Relaxed structures: P63mc CdSe(0001)A on R-3m KErTe2(0001)

4 cells of CdSe(0001)A on 4 of KErTe2(0001), with [2-1-10] along [1-210]; the film is strained by +2.3% and +2.3% in the plane and −2.1% along its normal. The learned potential PET-MAD placed the film on the substrate, for up to three pairs of terminations. DFT then relaxed up to 6 Å on each side of the interface, with the rest of the substrate held and the rest of the film rigid, and the same atoms of each slab alone.

The interface (28 Cd, 12 Er, 12 K, 28 Se and 24 Te atoms), relaxed in r2SCAN+rVV10:
104
Lattice="-8.857 0 0 4.4285 -7.6704 0 0 0 60.48" pbc="T T F"
K -2.227 -3.847 6.582
K -4.441 -0.012 6.582
Te -4.461 -5.135 8.582
Te 0.036 -5.095 8.583
Te -6.676 -1.3 8.582
Te -2.178 -1.26 8.583
Er -2.231 -6.404 10.313
Er 2.228 -6.388 10.33
Er -4.446 -2.569 10.313
Er 0.013 -2.553 10.33
Te -2.214 -3.835 12.049
Te 2.214 -3.835 12.049
Te -4.428 0 12.049
Te 0 0 12.049
K -4.428 -5.114 14.403
K 0 -5.114 14.403
K -6.643 -1.278 14.403
K -2.214 -1.278 14.403
Te -2.214 -6.392 16.757
Te 2.214 -6.392 16.757
Te -4.428 -2.557 16.757
Te 0 -2.557 16.757
Er -2.214 -3.835 18.456
Er 2.214 -3.835 18.456
Er -4.428 0 18.456
Er 0 0 18.456
Te -4.428 -5.114 20.156
Te 0 -5.114 20.156
Te -6.643 -1.278 20.156
Te -2.214 -1.278 20.156
K -2.214 -6.392 22.51
K 2.214 -6.392 22.51
K -4.428 -2.557 22.51
K 0 -2.557 22.51
Te -2.214 -3.835 24.864
Te 2.214 -3.835 24.864
Te -4.428 0 24.864
Te 0 0 24.864
Er -4.421 -5.126 26.531
Er -6.65 -1.263 26.53
Er -0.01 -5.117 26.603
Er -2.223 -1.281 26.587
Te -4.499 -2.594 28.11
Te -2.26 -6.414 28.223
Te 2.261 -6.358 28.342
Te 0.05 -2.528 28.341
K -2.428 -3.785 30.259
K -4.496 -0.202 30.257
Cd 2.557 -6.213 31.326
Cd 0.321 -2.337 31.323
Se -1.94 -1.115 32.044
Se 0.073 -5.067 32.072
Se -4.373 -4.825 32.359
Se -6.365 -1.37 32.358
Cd -2.443 -6.521 32.468
Cd 0.123 -5.046 34.736
Cd -2.083 -1.206 34.654
Cd -4.441 -5.027 34.996
Cd -6.568 -1.342 34.994
Se -2.133 -6.349 35.604
Se 2.243 -6.376 35.663
Se -4.261 -2.465 35.685
Se 0.03 -2.541 35.663
Cd -2.143 -6.343 38.305
Cd 2.285 -6.343 38.305
Cd -4.358 -2.507 38.305
Cd 0.071 -2.507 38.305
Se -4.357 -5.065 39.093
Se 0.071 -5.065 39.093
Se -6.572 -1.23 39.093
Se -2.143 -1.23 39.093
Cd -4.357 -5.065 41.756
Cd 0.072 -5.065 41.756
Cd -6.571 -1.23 41.756
Cd -2.143 -1.23 41.756
Se -2.143 -6.343 42.544
Se 2.286 -6.343 42.544
Se -4.357 -2.508 42.544
Se 0.071 -2.508 42.544
Cd -2.143 -6.343 45.206
Cd 2.285 -6.343 45.206
Cd -4.358 -2.507 45.206
Cd 0.071 -2.507 45.206
Se -4.357 -5.065 45.993
Se 0.071 -5.065 45.993
Se -6.572 -1.23 45.993
Se -2.143 -1.23 45.993
Cd -4.357 -5.065 48.656
Cd 0.072 -5.065 48.656
Cd -6.571 -1.23 48.656
Cd -2.143 -1.23 48.656
Se -2.135 -6.338 49.37
Se 2.276 -6.338 49.366
Se 0.07 -2.518 49.367
Se -4.36 -2.508 49.59
Cd -1.946 -6.233 51.995
Cd 2.094 -6.228 51.993
Cd 0.071 -2.723 51.993
Cd -4.371 -2.523 52.302
Se -4.352 -5.191 52.9
Se -6.678 -1.161 52.908
Se -2.06 -1.171 52.885
Se 0.075 -5.059 53.134
Cd -4.378 -7.635 53.851

The strained slab of P63mc CdSe(0001)A alone (28 Cd and 28 Se atoms), relaxed in r2SCAN+rVV10:
56
Lattice="-8.857 0 0 4.4285 -7.6704 0 0 0 35.84" pbc="T T F"
Cd -2.308 -6.429 7.124
Cd 2.437 -6.438 7.121
Se 0.062 -5.068 7.113
Se -4.369 -4.87 7.083
Cd 0.053 -2.329 7.119
Se -6.422 -1.328 7.073
Se -2.331 -1.33 7.074
Cd -4.363 -5.015 9.72
Cd -6.528 -1.265 9.711
Cd -2.203 -1.265 9.712
Cd 0.066 -5.067 9.795
Se -2.162 -6.358 10.55
Se 0.062 -2.494 10.55
Se 2.291 -6.357 10.55
Se -4.367 -2.514 10.61
Cd -2.151 -6.351 13.222
Cd 2.278 -6.351 13.222
Cd -4.365 -2.515 13.222
Cd 0.064 -2.515 13.222
Se -4.365 -5.072 14.009
Se 0.064 -5.072 14.009
Se -6.579 -1.237 14.009
Se -2.15 -1.237 14.009
Cd -4.364 -5.073 16.672
Cd 0.064 -5.073 16.672
Cd -6.579 -1.238 16.672
Cd -2.15 -1.238 16.672
Se -2.15 -6.351 17.46
Se 2.278 -6.351 17.46
Se -4.364 -2.516 17.46
Se 0.064 -2.516 17.46
Cd -2.151 -6.351 20.122
Cd 2.278 -6.351 20.122
Cd -4.365 -2.515 20.122
Cd 0.064 -2.515 20.122
Se -4.365 -5.072 20.91
Se 0.064 -5.072 20.91
Se -6.579 -1.237 20.91
Se -2.15 -1.237 20.91
Cd -4.364 -5.073 23.573
Cd 0.064 -5.073 23.573
Cd -6.579 -1.238 23.573
Cd -2.15 -1.238 23.573
Se -2.142 -6.346 24.286
Se 2.268 -6.346 24.283
Se 0.063 -2.526 24.283
Se -4.367 -2.516 24.507
Cd -1.953 -6.241 26.912
Cd 2.087 -6.236 26.909
Cd 0.064 -2.731 26.91
Cd -4.379 -2.531 27.218
Se -4.36 -5.199 27.817
Se -6.685 -1.169 27.825
Se -2.067 -1.179 27.802
Se 0.067 -5.067 28.05
Cd -4.386 -7.643 28.767

The interface (28 Cd, 12 Er, 12 K, 28 Se and 24 Te atoms), relaxed in r2SCAN+rVV10:
104
Lattice="-8.857 0 0 4.4285 -7.6704 0 0 0 64" pbc="T T F"
K -2.227 -3.847 6.562
K -4.441 -0.012 6.562
Te -4.461 -5.135 8.563
Te 0.036 -5.095 8.564
Te -6.676 -1.3 8.563
Te -2.178 -1.26 8.564
Er -2.231 -6.404 10.293
Er 2.228 -6.388 10.31
Er -4.446 -2.569 10.293
Er 0.013 -2.553 10.31
Te -2.214 -3.835 12.029
Te 2.214 -3.835 12.029
Te -4.428 0 12.029
Te 0 0 12.029
K -4.428 -5.114 14.383
K 0 -5.114 14.383
K -6.643 -1.278 14.383
K -2.214 -1.278 14.383
Te -2.214 -6.392 16.738
Te 2.214 -6.392 16.738
Te -4.428 -2.557 16.738
Te 0 -2.557 16.738
Er -2.214 -3.835 18.437
Er 2.214 -3.835 18.437
Er -4.428 0 18.437
Er 0 0 18.437
Te -4.428 -5.114 20.136
Te 0 -5.114 20.136
Te -6.643 -1.278 20.136
Te -2.214 -1.278 20.136
K -2.214 -6.392 22.49
K 2.214 -6.392 22.49
K -4.428 -2.557 22.49
K 0 -2.557 22.49
Te -2.214 -3.835 24.845
Te 2.214 -3.835 24.845
Te -4.428 0 24.845
Te 0 0 24.845
Er -4.448 -5.123 26.576
Er 0.005 -5.104 26.588
Er -6.669 -1.279 26.577
Er -2.211 -1.27 26.581
Te -4.467 -2.562 28.22
Te -2.237 -6.39 28.271
Te 2.211 -6.382 28.26
Te -0.007 -2.544 28.262
K -2.303 -3.763 30.553
K -4.417 -0.084 30.555
Se -4.035 -2.316 32.812
Cd -3.295 -1.937 35.089
Cd 3.361 -5.84 36.414
Cd 1.084 -1.906 36.403
Cd -1.267 -5.881 36.548
Se 1.044 -4.555 36.533
Se -1.264 -0.772 36.532
Se -3.364 -4.383 36.593
Se -5.453 -0.778 36.594
Cd -1.203 -0.737 39.248
Cd 1.044 -4.552 39.26
Cd -3.392 -4.526 39.271
Cd -5.58 -0.738 39.268
Se -1.175 -5.832 40.033
Se 3.253 -5.832 40.033
Se -3.389 -1.997 40.033
Se 1.039 -1.997 40.033
Cd -1.176 -5.832 42.695
Cd 3.253 -5.832 42.695
Cd -3.39 -1.996 42.695
Cd 1.038 -1.996 42.695
Se -3.39 -4.554 43.483
Se 1.039 -4.554 43.483
Se -5.604 -0.718 43.483
Se -1.175 -0.718 43.483
Cd -3.389 -4.554 46.146
Cd 1.039 -4.554 46.146
Cd -5.603 -0.719 46.146
Cd -1.175 -0.719 46.146
Se -1.175 -5.832 46.933
Se 3.253 -5.832 46.933
Se -3.389 -1.997 46.933
Se 1.039 -1.997 46.933
Cd -1.176 -5.832 49.596
Cd 3.253 -5.832 49.596
Cd -3.39 -1.996 49.596
Cd 1.038 -1.996 49.596
Se -3.39 -4.554 50.383
Se 1.039 -4.554 50.383
Se -5.604 -0.718 50.383
Se -1.175 -0.718 50.383
Cd -3.387 -4.551 53.048
Cd 1.041 -4.541 53.041
Cd -5.608 -0.718 53.041
Cd -1.164 -0.717 53.04
Se -3.387 -1.993 53.846
Se 1.041 -1.992 53.786
Se -1.173 -5.829 53.851
Se 3.254 -5.828 53.851
Cd -0.698 -6.098 56.443
Cd 2.783 -6.097 56.444
Cd -3.386 -1.448 56.435
Cd 1.042 -1.984 56.453
Se 1.041 -4.486 57.459
Se -5.647 -0.741 57.462
Se -1.126 -0.74 57.462

The strained slab of P63mc CdSe(0001)A alone (28 Cd and 28 Se atoms), relaxed in r2SCAN+rVV10:
56
Lattice="-8.857 0 0 4.4285 -7.6704 0 0 0 38.4" pbc="T T F"
Se -5.528 -3.225 8.064
Cd -5.535 -5.486 9.613
Cd -7.489 -2.102 9.61
Cd -3.562 -2.09 9.6
Se -1.111 -0.683 10.16
Cd -1.129 -5.793 10.709
Se 1.076 -4.528 10.739
Se -3.317 -4.51 10.768
Se -5.534 -0.662 10.758
Cd -1.173 -0.726 12.925
Cd -3.428 -4.545 13.395
Cd 1.067 -4.544 13.373
Cd -5.61 -0.765 13.385
Se -1.183 -5.84 14.075
Se 3.245 -5.84 14.075
Se -3.398 -2.005 14.075
Se 1.031 -2.005 14.075
Cd -1.184 -5.84 16.737
Cd 3.245 -5.84 16.737
Cd -3.398 -2.005 16.737
Cd 1.03 -2.005 16.737
Se -3.398 -4.562 17.524
Se 1.031 -4.562 17.524
Se -5.612 -0.727 17.524
Se -1.183 -0.727 17.524
Cd -3.397 -4.562 20.188
Cd 1.031 -4.562 20.188
Cd -5.612 -0.727 20.188
Cd -1.183 -0.727 20.188
Se -1.183 -5.84 20.975
Se 3.245 -5.84 20.975
Se -3.398 -2.005 20.975
Se 1.031 -2.005 20.975
Cd -1.184 -5.84 23.638
Cd 3.245 -5.84 23.638
Cd -3.398 -2.005 23.638
Cd 1.03 -2.005 23.638
Se -3.398 -4.562 24.425
Se 1.031 -4.562 24.425
Se -5.612 -0.727 24.425
Se -1.183 -0.727 24.425
Cd -3.395 -4.559 27.09
Cd 1.032 -4.549 27.082
Cd -5.616 -0.727 27.082
Cd -1.172 -0.726 27.082
Se 1.033 -2 27.828
Se -1.182 -5.837 27.893
Se 3.246 -5.836 27.893
Se -3.395 -2.001 27.887
Cd -0.706 -6.106 30.484
Cd 2.775 -6.105 30.486
Cd 1.034 -1.992 30.495
Cd -3.394 -1.457 30.477
Se 1.032 -4.494 31.501
Se -5.655 -0.749 31.504
Se -1.134 -0.749 31.504
